Relaxed structures from a DFT study of the etch step (*N)SiF3 + HF(g) → *NH + SiF4(g) (HF breaking the last Si-N back bond; once the site has reacted with 2 HF) on β-Si3N4(0001) with 6.0 OH and 6.0 NH per nm²

They can include metastable forms, forms that only their symmetry keeps from distorting, and reference structures, such as a clean host or a free molecule. Many lattices were held, and may come from another functional. Learned potentials proposed many of the starting structures, and made any amorphous part.

A slab (4 F, 38 H, 60 N, 8 O and 45 Si atoms), relaxed in r2SCAN+rVV10 with the first 60 atoms held:
155
Lattice="13.1581 0 0 -6.5791 11.3953 0 0 0 25" pbc="T T F"
H 10.907 0.976 6
H 6.859 1.361 6
H 1.971 1.461 6
H 4.328 4.775 6
H 0.28 5.159 6
H 8.55 5.26 6
H -2.251 8.573 6
H 6.859 8.958 6
H 1.971 9.058 6
H 4.546 1.866 6.36
H -0.657 2.727 6.36
H 9.269 3.005 6.359
H -2.033 5.664 6.36
H 5.922 6.525 6.36
H 2.689 6.803 6.359
H 4.546 9.463 6.36
H -0.657 10.323 6.36
H -3.89 10.602 6.359
N 8.772 0 7.197
Si 10.487 0.212 7.197
Si 7.731 1.379 7.197
Si 1.52 2.207 7.197
N -0.203 2.392 7.197
N 4.609 2.426 7.197
N 8.752 2.779 7.197
N 2.193 3.798 7.197
Si 3.908 4.011 7.197
Si 1.152 5.177 7.197
Si 8.099 6.006 7.197
N -1.97 6.225 7.197
N 6.376 6.191 7.197
N 2.173 6.577 7.197
N -4.386 7.597 7.197
Si -2.672 7.809 7.197
Si 7.731 8.975 7.197
Si 1.52 9.804 7.197
N -0.203 9.989 7.197
N 4.609 10.023 7.197
N -4.406 10.375 7.197
N 4.386 0 8.649
N 10.985 1.02 8.649
N 1.97 1.372 8.649
N 6.783 1.406 8.649
Si 5.059 1.591 8.649
Si -1.152 2.42 8.649
Si 9.251 3.586 8.649
N -2.193 3.799 8.649
N 4.406 4.818 8.649
N 0.203 5.205 8.649
N 8.549 5.171 8.649
Si -1.52 5.389 8.649
Si 5.427 6.218 8.649
Si 2.672 7.384 8.649
N 4.386 7.597 8.649
N -2.173 8.617 8.649
N 1.97 8.969 8.649
N 6.782 9.003 8.649
Si 5.059 9.188 8.649
Si -1.152 10.017 8.649
Si -3.908 11.183 8.649
N 8.769 0.009 10.111
Si 10.49 0.202 10.097
Si 7.737 1.398 10.099
Si 1.498 2.21 10.09
N -0.225 2.408 10.102
N 4.63 2.421 10.094
N 8.766 2.795 10.101
Si 3.92 3.998 10.111
Si 1.165 5.188 10.108
Si 8.085 6.001 10.098
N -1.937 6.208 10.109
N 6.356 6.184 10.098
N 2.182 6.593 10.098
N -4.38 7.584 10.116
Si -2.659 7.793 10.102
Si 7.744 8.974 10.094
Si 1.504 9.819 10.091
N -0.22 9.994 10.098
N 4.617 10.012 10.096
N -4.38 10.361 10.089
N 2.199 3.799 10.183
N 2.009 1.324 11.433
N 10.988 0.996 11.546
N 6.789 1.442 11.548
N 8.527 5.171 11.546
Si 2.672 7.436 11.539
N 1.947 8.992 11.538
N 6.805 9.005 11.542
Si 5.067 1.579 11.55
Si -1.167 2.401 11.575
Si 9.248 3.601 11.567
N 4.396 4.813 11.576
N 0.25 5.189 11.587
Si -1.492 5.378 11.574
Si 5.414 6.231 11.556
N 4.389 7.617 11.647
N -2.156 8.588 11.55
Si 5.091 9.205 11.563
Si -1.155 9.993 11.569
Si -3.895 11.162 11.553
N -2.188 3.8 11.666
N -2.175 11.382 11.667
H 2.253 1.926 12.205
N 4.473 2.445 12.919
N 6.432 6.262 12.947
N 2.192 6.575 12.936
N -4.435 10.344 12.945
Si 10.451 0.231 13.019
Si 7.718 1.364 13.013
N -0.283 2.356 13.034
N 8.746 2.739 12.975
Si 8.133 6.029 13.005
N -2.019 6.244 12.969
Si -2.687 7.838 13.027
Si 7.739 8.968 13.016
Si 1.539 9.816 13.013
N -0.163 9.99 12.977
N 4.571 10.061 12.962
N 8.753 0.004 13.114
Si 3.986 4.068 13.087
Si 1.159 5.232 13.066
N -4.379 7.604 13.134
H 0.444 1.674 13.193
H 4.09 1.813 13.62
H 9.519 2.617 13.635
H -2.511 5.624 13.617
H 2.933 6.572 13.633
H 6.146 7.003 13.591
H -0.482 10.691 13.647
H -0.238 3.144 13.667
N 2.303 4.019 13.725
H 4.161 9.434 13.654
H -3.91 10.555 13.787
H 2.085 2.397 14.014
H 5.546 5.261 14.078
H -0.663 5.848 14.122
H 11.693 1.574 14.189
H 8.465 4.235 14.222
O 10.845 1.101 14.335
O 6.739 1.305 14.32
F 2.136 1.474 14.33
O 4.673 4.875 14.317
O 8.633 5.19 14.31
O 0.115 5.279 14.311
O -2.212 8.657 14.347
O 6.763 8.895 14.324
H -1.295 8.967 14.283
O 2.087 9.029 14.336
H 6.097 9.598 14.336
H 6.076 2.006 14.374
H 1.801 8.11 14.412
Si 2.289 4.121 15.477
F 2.414 5.596 16.005
F 3.465 3.257 16.064
F 0.989 3.465 16.062

A slab (4 F, 38 H, 60 N, 8 O and 45 Si atoms), relaxed in r2SCAN+rVV10 with the first 60 atoms held:
155
Lattice="13.1581 0 0 -6.5791 11.3953 0 0 0 25" pbc="T T F"
H 10.907 0.976 6
H 6.859 1.361 6
H 1.971 1.461 6
H 4.328 4.775 6
H 0.28 5.159 6
H 8.55 5.26 6
H -2.251 8.573 6
H 6.859 8.958 6
H 1.971 9.058 6
H 4.546 1.866 6.36
H -0.657 2.727 6.36
H 9.269 3.005 6.359
H -2.033 5.664 6.36
H 5.922 6.525 6.36
H 2.689 6.803 6.359
H 4.546 9.463 6.36
H -0.657 10.323 6.36
H -3.89 10.602 6.359
N 8.772 0 7.197
Si 10.487 0.212 7.197
Si 7.731 1.379 7.197
Si 1.52 2.207 7.197
N -0.203 2.392 7.197
N 4.609 2.426 7.197
N 8.752 2.779 7.197
N 2.193 3.798 7.197
Si 3.908 4.011 7.197
Si 1.152 5.177 7.197
Si 8.099 6.006 7.197
N -1.97 6.225 7.197
N 6.376 6.191 7.197
N 2.173 6.577 7.197
N -4.386 7.597 7.197
Si -2.672 7.809 7.197
Si 7.731 8.975 7.197
Si 1.52 9.804 7.197
N -0.203 9.989 7.197
N 4.609 10.023 7.197
N -4.406 10.375 7.197
N 4.386 0 8.649
N 10.985 1.02 8.649
N 1.97 1.372 8.649
N 6.783 1.406 8.649
Si 5.059 1.591 8.649
Si -1.152 2.42 8.649
Si 9.251 3.586 8.649
N -2.193 3.799 8.649
N 4.406 4.818 8.649
N 0.203 5.205 8.649
N 8.549 5.171 8.649
Si -1.52 5.389 8.649
Si 5.427 6.218 8.649
Si 2.672 7.384 8.649
N 4.386 7.597 8.649
N -2.173 8.617 8.649
N 1.97 8.969 8.649
N 6.782 9.003 8.649
Si 5.059 9.188 8.649
Si -1.152 10.017 8.649
Si -3.908 11.183 8.649
N 8.767 0.008 10.11
Si 10.486 0.202 10.096
Si 7.734 1.398 10.099
Si 1.494 2.206 10.099
N -0.229 2.414 10.101
N 4.617 2.417 10.09
N 8.765 2.795 10.102
Si 3.912 3.996 10.099
Si 1.159 5.199 10.115
Si 8.085 6.001 10.097
N -1.95 6.21 10.101
N 6.358 6.194 10.096
N 2.188 6.597 10.106
N 8.776 7.581 10.116
Si -2.663 7.796 10.099
Si 7.745 8.969 10.091
Si 1.505 9.815 10.093
N -0.218 9.988 10.098
N 4.615 10.014 10.097
N -4.356 10.335 10.077
N 2.188 3.802 10.185
N 1.988 1.285 11.428
N 10.985 1 11.549
N 6.784 1.445 11.545
N 4.404 4.821 11.544
N 8.517 5.174 11.548
N -2.162 8.592 11.549
N 1.952 8.992 11.544
N 6.805 9.015 11.54
Si -3.885 11.14 11.54
Si 5.059 1.579 11.55
Si -1.179 2.409 11.562
Si 9.239 3.608 11.567
N 0.234 5.243 11.59
Si -1.507 5.391 11.569
Si 5.419 6.234 11.555
Si 2.677 7.434 11.556
Si 5.093 9.208 11.563
Si -1.15 9.99 11.569
N -2.195 3.807 11.659
N 4.394 7.622 11.655
N -2.172 11.377 11.661
H 1.784 1.62 12.357
N 4.498 2.453 12.925
H 1.814 3.182 12.866
Si 10.454 0.236 13.018
Si 7.71 1.37 13.012
N -0.199 2.44 12.961
N 8.739 2.745 12.973
Si 3.97 4.065 13.025
Si 8.119 6.031 13.008
N -2.05 6.248 12.959
N 6.416 6.24 12.958
N 2.203 6.59 12.976
Si -2.701 7.843 13.024
Si 7.732 8.977 13.019
Si 1.543 9.826 13.014
N -0.159 9.99 12.976
N 4.585 10.072 12.971
N -4.447 10.363 12.95
N 8.758 0.016 13.103
Si 1.104 5.305 13.093
N -4.393 7.611 13.13
H 0.203 1.59 13.337
N 2.21 3.916 13.454
H 4.02 1.838 13.583
H 9.499 2.657 13.65
H -2.54 5.628 13.608
H 6.123 6.969 13.612
H 4.146 9.446 13.648
H -0.513 3.033 13.721
H 2.957 6.522 13.66
H -0.483 10.684 13.652
H -3.912 10.57 13.789
H -0.717 5.862 14.122
H 5.386 5.242 14.186
O 6.739 1.294 14.319
H 8.436 4.256 14.259
O 4.475 4.914 14.305
O 8.635 5.205 14.316
O 0.071 5.318 14.33
O -2.232 8.664 14.344
O 6.754 8.898 14.324
H -1.308 8.953 14.306
O 2.104 9.053 14.338
H 6.06 9.574 14.31
O 10.796 1.084 14.373
F 2.125 1.651 14.363
H 6.022 1.942 14.351
H 1.855 8.121 14.393
H 11.699 1.258 14.649
Si 2.101 3.133 15.222
F 0.648 2.762 15.785
F 2.144 4.622 15.848
F 3.447 2.662 15.952

A slab (4 F, 38 H, 60 N, 8 O and 45 Si atoms), relaxed in r2SCAN+rVV10 with the first 60 atoms held:
155
Lattice="13.1581 0 0 -6.5791 11.3953 0 0 0 25" pbc="T T F"
H 10.907 0.976 6
H 6.859 1.361 6
H 1.971 1.461 6
H 4.328 4.775 6
H 0.28 5.159 6
H 8.55 5.26 6
H -2.251 8.573 6
H 6.859 8.958 6
H 1.971 9.058 6
H 4.546 1.866 6.36
H -0.657 2.727 6.36
H 9.269 3.005 6.359
H -2.033 5.664 6.36
H 5.922 6.525 6.36
H 2.689 6.803 6.359
H 4.546 9.463 6.36
H -0.657 10.323 6.36
H -3.89 10.602 6.359
N 8.772 0 7.197
Si 10.487 0.212 7.197
Si 7.731 1.379 7.197
Si 1.52 2.207 7.197
N -0.203 2.392 7.197
N 4.609 2.426 7.197
N 8.752 2.779 7.197
N 2.193 3.798 7.197
Si 3.908 4.011 7.197
Si 1.152 5.177 7.197
Si 8.099 6.006 7.197
N -1.97 6.225 7.197
N 6.376 6.191 7.197
N 2.173 6.577 7.197
N -4.386 7.597 7.197
Si -2.672 7.809 7.197
Si 7.731 8.975 7.197
Si 1.52 9.804 7.197
N -0.203 9.989 7.197
N 4.609 10.023 7.197
N -4.406 10.375 7.197
N 4.386 0 8.649
N 10.985 1.02 8.649
N 1.97 1.372 8.649
N 6.783 1.406 8.649
Si 5.059 1.591 8.649
Si -1.152 2.42 8.649
Si 9.251 3.586 8.649
N -2.193 3.799 8.649
N 4.406 4.818 8.649
N 0.203 5.205 8.649
N 8.549 5.171 8.649
Si -1.52 5.389 8.649
Si 5.427 6.218 8.649
Si 2.672 7.384 8.649
N 4.386 7.597 8.649
N -2.173 8.617 8.649
N 1.97 8.969 8.649
N 6.782 9.003 8.649
Si 5.059 9.188 8.649
Si -1.152 10.017 8.649
Si -3.908 11.183 8.649
N 8.771 0.003 10.111
Si 10.491 0.198 10.097
Si 7.741 1.394 10.097
Si 1.501 2.216 10.089
N -0.224 2.401 10.105
N 4.627 2.415 10.098
N 8.766 2.795 10.102
N 2.197 3.802 10.147
Si 3.919 3.999 10.106
Si 1.161 5.19 10.106
Si 8.086 6.005 10.097
N -1.958 6.207 10.102
N 6.36 6.194 10.096
N 2.188 6.591 10.101
N -4.383 7.591 10.117
Si -2.664 7.794 10.099
Si 7.741 8.98 10.097
Si 1.506 9.811 10.094
N -0.219 9.991 10.098
N 4.616 10.008 10.098
N -4.386 10.371 10.094
N 10.985 0.994 11.547
N 2.017 1.341 11.455
N 6.798 1.433 11.547
N 8.526 5.177 11.548
N -2.159 8.587 11.549
N 1.947 8.979 11.542
N 6.806 9.025 11.55
Si 5.079 1.574 11.551
Si -1.175 2.403 11.571
Si 9.245 3.606 11.567
N 4.425 4.799 11.562
N 0.227 5.225 11.568
Si -1.499 5.388 11.568
Si 5.422 6.217 11.559
Si 2.674 7.419 11.553
Si 5.087 9.197 11.566
Si -1.153 9.988 11.566
Si -3.891 11.171 11.555
N -2.19 3.803 11.669
N 4.393 7.607 11.653
N -2.173 11.379 11.669
H 2.357 1.993 12.154
N 4.52 2.429 12.94
Si 10.454 0.227 13.022
Si 7.725 1.361 13.013
N -0.293 2.328 13.043
N 8.748 2.741 12.975
Si 1.151 5.207 13.044
Si 8.128 6.034 13.009
N -2.02 6.245 12.972
N 6.426 6.245 12.959
N 2.189 6.563 12.964
Si -2.686 7.832 13.023
Si 7.737 8.982 13.022
Si 1.541 9.812 13.013
N -0.162 9.993 12.973
N 4.567 10.053 12.966
N -4.424 10.368 12.971
N 8.756 -0.001 13.123
H 0.504 1.705 13.079
Si 3.953 4.043 13.052
N -4.382 7.615 13.138
N 2.261 3.936 13.316
H 9.523 2.621 13.633
H -0.209 3.141 13.641
H -2.51 5.625 13.621
H 2.957 6.478 13.631
H 6.128 6.974 13.611
H 4.139 9.428 13.65
H -0.476 10.699 13.641
H 4.173 1.803 13.661
H 1.91 3.081 13.72
H -3.751 10.401 13.733
H 11.716 1.566 14.149
H 8.473 4.241 14.219
H 5.438 5.212 14.157
H -0.636 5.737 14.187
O 10.864 1.098 14.332
O 6.749 1.315 14.325
H 6.081 2.015 14.331
O 4.544 4.858 14.333
O 0.139 5.158 14.322
O 8.643 5.196 14.311
H 1.871 8.052 14.274
O -2.22 8.681 14.335
O 6.759 8.908 14.329
H -1.296 8.974 14.269
O 2.074 9 14.325
H 6.072 9.592 14.317
F 3.462 2.499 15.919
F 0.952 2.699 15.922
Si 2.253 3.194 16.641
F 2.375 4.742 16.577
F 2.224 2.733 18.129

A slab (4 F, 38 H, 60 N, 8 O and 45 Si atoms), relaxed in r2SCAN+rVV10 with the first 60 atoms held:
155
Lattice="13.1581 0 0 -6.5791 11.3953 0 0 0 25" pbc="T T F"
H 10.907 0.976 6
H 6.859 1.361 6
H 1.971 1.461 6
H 4.328 4.775 6
H 0.28 5.159 6
H 8.55 5.26 6
H -2.251 8.573 6
H 6.859 8.958 6
H 1.971 9.058 6
H 4.546 1.866 6.36
H -0.657 2.727 6.36
H 9.269 3.005 6.359
H -2.033 5.664 6.36
H 5.922 6.525 6.36
H 2.689 6.803 6.359
H 4.546 9.463 6.36
H -0.657 10.323 6.36
H -3.89 10.602 6.359
N 8.772 0 7.197
Si 10.487 0.212 7.197
Si 7.731 1.379 7.197
Si 1.52 2.207 7.197
N -0.203 2.392 7.197
N 4.609 2.426 7.197
N 8.752 2.779 7.197
N 2.193 3.798 7.197
Si 3.908 4.011 7.197
Si 1.152 5.177 7.197
Si 8.099 6.006 7.197
N -1.97 6.225 7.197
N 6.376 6.191 7.197
N 2.173 6.577 7.197
N -4.386 7.597 7.197
Si -2.672 7.809 7.197
Si 7.731 8.975 7.197
Si 1.52 9.804 7.197
N -0.203 9.989 7.197
N 4.609 10.023 7.197
N -4.406 10.375 7.197
N 4.386 0 8.649
N 10.985 1.02 8.649
N 1.97 1.372 8.649
N 6.783 1.406 8.649
Si 5.059 1.591 8.649
Si -1.152 2.42 8.649
Si 9.251 3.586 8.649
N -2.193 3.799 8.649
N 4.406 4.818 8.649
N 0.203 5.205 8.649
N 8.549 5.171 8.649
Si -1.52 5.389 8.649
Si 5.427 6.218 8.649
Si 2.672 7.384 8.649
N 4.386 7.597 8.649
N -2.173 8.617 8.649
N 1.97 8.969 8.649
N 6.782 9.003 8.649
Si 5.059 9.188 8.649
Si -1.152 10.017 8.649
Si -3.908 11.183 8.649
N 8.77 0.009 10.109
Si 10.49 0.201 10.095
Si 7.739 1.397 10.094
Si 1.499 2.211 10.096
N -0.224 2.402 10.094
N 4.628 2.418 10.091
N 8.764 2.796 10.1
Si 3.915 3.996 10.11
Si 1.16 5.19 10.111
Si 8.083 6.004 10.097
N -1.945 6.205 10.108
N 6.354 6.185 10.103
N 2.181 6.594 10.096
N 8.775 7.587 10.117
Si -2.66 7.789 10.099
Si 7.744 8.98 10.096
Si 1.507 9.817 10.091
N -0.217 9.988 10.097
N 4.619 10.012 10.098
N -4.378 10.365 10.092
N 2.197 3.801 10.172
N 10.982 0.999 11.55
N 2.004 1.328 11.451
N 6.791 1.435 11.542
Si 5.066 1.564 11.538
N 8.522 5.176 11.548
Si 2.661 7.426 11.545
N 1.957 8.999 11.54
N 6.807 9.019 11.549
Si -1.158 2.404 11.564
Si 9.25 3.609 11.559
N 4.402 4.8 11.583
N 0.241 5.197 11.581
Si -1.487 5.377 11.576
Si 5.408 6.223 11.561
N 4.385 7.611 11.644
N -2.156 8.58 11.551
Si 5.089 9.195 11.562
Si -1.153 9.982 11.564
Si -3.897 11.171 11.557
N -2.189 3.798 11.661
N -2.175 11.368 11.658
H 2.031 1.915 12.279
N -0.166 2.424 12.942
N 4.497 2.41 12.915
N 2.153 6.579 12.927
Si 10.461 0.221 13.001
Si 7.719 1.367 13.002
N 8.748 2.743 12.967
Si 8.128 6.035 13.007
N -2.016 6.239 12.973
N 6.418 6.238 12.964
Si -2.684 7.824 13.024
Si 7.738 8.981 13.024
Si 1.539 9.816 13.012
N -0.162 9.99 12.974
N 4.569 10.047 12.968
N -4.43 10.369 12.973
N 8.759 0.009 13.12
Si 3.962 4.019 13.066
Si 1.155 5.206 13.066
N -4.382 7.612 13.136
H 0.256 1.54 13.199
H 4.086 1.784 13.601
H 9.532 2.64 13.613
N 2.3 3.983 13.599
H -2.486 5.616 13.633
H 6.117 6.965 13.621
H 4.132 9.412 13.64
H -0.479 10.697 13.64
H 2.835 6.665 13.682
H -3.775 10.426 13.75
H -0.633 2.782 13.767
H 5.613 5.107 14.017
H 8.455 4.235 14.202
H -0.604 5.817 14.242
O 10.935 1.109 14.306
O 6.75 1.319 14.318
H 6.033 1.972 14.302
O 4.748 4.731 14.338
O 8.625 5.188 14.311
O -2.219 8.67 14.335
O 6.765 8.892 14.329
H -1.298 8.969 14.266
H 6.054 9.549 14.315
O 0.172 5.243 14.365
O 2.098 9.087 14.358
H 1.894 8.156 14.498
H 4.231 6.038 15.027
H 10.527 0.835 15.135
Si 2.078 3.421 15.192
F 3.948 6.952 15.17
F 3.162 2.279 15.436
F 0.713 2.727 15.543
F 2.348 4.512 16.289

A slab (4 F, 38 H, 60 N, 8 O and 45 Si atoms), relaxed in r2SCAN+rVV10 with the first 60 atoms held:
155
Lattice="13.1581 0 0 -6.5791 11.3953 0 0 0 25" pbc="T T F"
H 10.907 0.976 6
H 6.859 1.361 6
H 1.971 1.461 6
H 4.328 4.775 6
H 0.28 5.159 6
H 8.55 5.26 6
H -2.251 8.573 6
H 6.859 8.958 6
H 1.971 9.058 6
H 4.546 1.866 6.36
H -0.657 2.727 6.36
H 9.269 3.005 6.359
H -2.033 5.664 6.36
H 5.922 6.525 6.36
H 2.689 6.803 6.359
H 4.546 9.463 6.36
H -0.657 10.323 6.36
H -3.89 10.602 6.359
N 8.772 0 7.197
Si 10.487 0.212 7.197
Si 7.731 1.379 7.197
Si 1.52 2.207 7.197
N -0.203 2.392 7.197
N 4.609 2.426 7.197
N 8.752 2.779 7.197
N 2.193 3.798 7.197
Si 3.908 4.011 7.197
Si 1.152 5.177 7.197
Si 8.099 6.006 7.197
N -1.97 6.225 7.197
N 6.376 6.191 7.197
N 2.173 6.577 7.197
N -4.386 7.597 7.197
Si -2.672 7.809 7.197
Si 7.731 8.975 7.197
Si 1.52 9.804 7.197
N -0.203 9.989 7.197
N 4.609 10.023 7.197
N -4.406 10.375 7.197
N 4.386 0 8.649
N 10.985 1.02 8.649
N 1.97 1.372 8.649
N 6.783 1.406 8.649
Si 5.059 1.591 8.649
Si -1.152 2.42 8.649
Si 9.251 3.586 8.649
N -2.193 3.799 8.649
N 4.406 4.818 8.649
N 0.203 5.205 8.649
N 8.549 5.171 8.649
Si -1.52 5.389 8.649
Si 5.427 6.218 8.649
Si 2.672 7.384 8.649
N 4.386 7.597 8.649
N -2.173 8.617 8.649
N 1.97 8.969 8.649
N 6.782 9.003 8.649
Si 5.059 9.188 8.649
Si -1.152 10.017 8.649
Si -3.908 11.183 8.649
N 8.766 0.008 10.106
Si 10.485 0.205 10.094
Si 7.738 1.397 10.095
Si 1.498 2.21 10.097
N -0.225 2.404 10.094
N 4.624 2.416 10.09
N 8.761 2.799 10.1
Si 3.914 3.995 10.108
Si 1.162 5.192 10.112
Si 8.085 6.003 10.095
N -1.942 6.206 10.109
N 6.357 6.182 10.099
N 2.184 6.595 10.098
N -4.38 7.586 10.12
Si -2.658 7.789 10.1
Si 7.744 8.976 10.097
Si 1.507 9.816 10.093
N -0.217 9.987 10.096
N 4.621 10.017 10.097
N -4.38 10.362 10.092
N 2.196 3.801 10.173
N 10.955 1.022 11.54
N 1.999 1.323 11.451
N 6.787 1.439 11.541
Si 5.063 1.561 11.535
N 8.528 5.178 11.547
Si 2.669 7.433 11.547
N 1.959 9 11.543
Si -1.162 2.404 11.562
Si 9.253 3.608 11.559
N 4.402 4.797 11.581
N 0.247 5.201 11.586
Si -1.482 5.379 11.577
Si 5.407 6.222 11.552
N 4.393 7.611 11.637
N -2.153 8.58 11.552
N 6.808 9.003 11.557
Si 5.085 9.203 11.564
Si -1.147 9.983 11.565
Si -3.898 11.169 11.556
N -2.186 3.803 11.663
N -2.176 11.364 11.657
H 1.997 1.902 12.285
N -0.169 2.408 12.942
N 4.488 2.404 12.912
N 2.165 6.584 12.931
N 4.584 10.086 12.929
Si 10.46 0.229 12.997
Si 7.715 1.371 13.003
N 8.743 2.753 12.971
Si 8.131 6.033 13.001
N -2.009 6.24 12.977
N 6.421 6.232 12.955
Si -2.676 7.824 13.022
Si 7.738 8.98 13.016
Si 1.556 9.818 13.023
N -0.154 9.993 12.972
N -4.425 10.363 12.977
N 8.756 0.02 13.121
Si 3.96 4.015 13.062
Si 1.163 5.216 13.069
N -4.375 7.611 13.149
H 0.217 1.507 13.204
H 4.065 1.778 13.589
H 9.53 2.636 13.611
N 2.301 3.987 13.601
H -2.48 5.615 13.633
H 6.098 6.957 13.601
H -0.468 10.705 13.633
H 2.848 6.678 13.685
H -3.744 10.403 13.732
H -0.634 2.776 13.763
H 4.581 9.536 13.783
H 5.623 5.089 14
H 8.457 4.236 14.196
H -0.599 5.825 14.24
O 10.924 1.119 14.307
O 6.739 1.332 14.315
H 6.013 1.973 14.277
O 4.761 4.717 14.332
O 8.616 5.191 14.315
O -2.213 8.674 14.335
O 6.702 8.913 14.294
H -1.296 8.988 14.253
O 0.18 5.255 14.369
O 2.069 9.091 14.383
H 1.869 8.157 14.501
H 4.268 6.023 15.019
H 10.514 0.832 15.13
H 7.095 8.621 15.123
Si 2.074 3.421 15.191
F 4.027 6.947 15.177
F 3.142 2.263 15.431
F 0.701 2.747 15.55
F 2.365 4.506 16.291

A slab (4 F, 38 H, 60 N, 8 O and 45 Si atoms), relaxed in r2SCAN+rVV10 with the first 60 atoms held:
155
Lattice="13.1581 0 0 -6.5791 11.3953 0 0 0 25" pbc="T T F"
H 10.907 0.976 6
H 6.859 1.361 6
H 1.971 1.461 6
H 4.328 4.775 6
H 0.28 5.159 6
H 8.55 5.26 6
H -2.251 8.573 6
H 6.859 8.958 6
H 1.971 9.058 6
H 4.546 1.866 6.36
H -0.657 2.727 6.36
H 9.269 3.005 6.359
H -2.033 5.664 6.36
H 5.922 6.525 6.36
H 2.689 6.803 6.359
H 4.546 9.463 6.36
H -0.657 10.323 6.36
H -3.89 10.602 6.359
N 8.772 0 7.197
Si 10.487 0.212 7.197
Si 7.731 1.379 7.197
Si 1.52 2.207 7.197
N -0.203 2.392 7.197
N 4.609 2.426 7.197
N 8.752 2.779 7.197
N 2.193 3.798 7.197
Si 3.908 4.011 7.197
Si 1.152 5.177 7.197
Si 8.099 6.006 7.197
N -1.97 6.225 7.197
N 6.376 6.191 7.197
N 2.173 6.577 7.197
N -4.386 7.597 7.197
Si -2.672 7.809 7.197
Si 7.731 8.975 7.197
Si 1.52 9.804 7.197
N -0.203 9.989 7.197
N 4.609 10.023 7.197
N -4.406 10.375 7.197
N 4.386 0 8.649
N 10.985 1.02 8.649
N 1.97 1.372 8.649
N 6.783 1.406 8.649
Si 5.059 1.591 8.649
Si -1.152 2.42 8.649
Si 9.251 3.586 8.649
N -2.193 3.799 8.649
N 4.406 4.818 8.649
N 0.203 5.205 8.649
N 8.549 5.171 8.649
Si -1.52 5.389 8.649
Si 5.427 6.218 8.649
Si 2.672 7.384 8.649
N 4.386 7.597 8.649
N -2.173 8.617 8.649
N 1.97 8.969 8.649
N 6.782 9.003 8.649
Si 5.059 9.188 8.649
Si -1.152 10.017 8.649
Si -3.908 11.183 8.649
N 8.766 0.009 10.103
Si 10.484 0.207 10.092
Si 7.738 1.397 10.093
Si 1.499 2.209 10.097
N -0.224 2.398 10.093
N 4.628 2.417 10.092
N 8.759 2.799 10.099
Si 3.916 3.994 10.106
Si 1.161 5.185 10.107
Si 8.086 6.004 10.095
N -1.944 6.208 10.107
N 6.358 6.184 10.098
N 2.179 6.591 10.095
N -4.38 7.589 10.123
Si -2.656 7.793 10.102
Si 7.744 8.978 10.099
Si 1.511 9.814 10.096
N -0.215 9.985 10.098
N 4.618 10.017 10.101
N -4.379 10.366 10.095
N 2.198 3.798 10.168
N 10.946 1.029 11.535
N 2.007 1.329 11.454
N 6.794 1.439 11.543
Si 5.07 1.574 11.545
N 8.528 5.178 11.547
Si 5.406 6.221 11.55
Si 2.663 7.419 11.547
N 1.983 9.004 11.544
Si -1.165 2.406 11.559
Si 9.251 3.607 11.558
N 4.401 4.8 11.573
N 0.236 5.165 11.568
Si -1.484 5.375 11.571
N 4.389 7.606 11.63
N -2.153 8.588 11.553
N 6.807 9.005 11.561
Si 5.08 9.196 11.565
Si -1.138 9.987 11.573
Si -3.888 11.174 11.557
N -2.192 3.803 11.661
N -2.167 11.374 11.67
H 2.021 1.915 12.283
N -0.179 2.402 12.941
N 4.516 2.435 12.926
N 6.424 6.237 12.95
N 2.135 6.549 12.896
N 4.591 10.079 12.945
Si 10.469 0.229 12.993
Si 7.724 1.364 13.001
N 8.745 2.751 12.972
Si 8.134 6.033 13.001
N -2.003 6.244 12.966
Si -2.667 7.824 13.023
Si 7.753 8.98 13.009
Si 1.565 9.804 13.029
N -0.14 9.993 12.975
N -4.416 10.365 12.976
N 8.769 0.013 13.116
Si 3.942 4.039 13.057
Si 1.145 5.186 13.052
H 0.234 1.511 13.192
N -4.369 7.612 13.155
H 4.092 1.809 13.604
H 9.535 2.644 13.61
N 2.282 3.952 13.58
H -2.44 5.62 13.644
H 6.093 6.956 13.597
H -0.459 10.694 13.644
H -3.734 10.403 13.73
H -0.639 2.763 13.767
H 2.582 6.837 13.761
H 5.005 9.716 13.8
H 5.584 5.113 14.027
H 8.453 4.236 14.195
O 10.945 1.091 14.318
O 6.755 1.319 14.318
H 6.031 1.964 14.283
O 4.69 4.802 14.328
O 8.612 5.191 14.317
H -0.545 5.855 14.302
O -2.208 8.668 14.341
H -1.278 8.947 14.289
O 6.714 8.938 14.295
O 0.172 5.205 14.361
O 1.914 8.971 14.381
H 2.822 8.776 14.635
H 4.254 6.178 14.918
H 10.463 0.855 15.118
F 4.127 7.122 15.113
H 7.093 8.627 15.123
Si 2.071 3.413 15.18
F 3.166 2.283 15.441
F 0.715 2.706 15.547
F 2.335 4.514 16.271
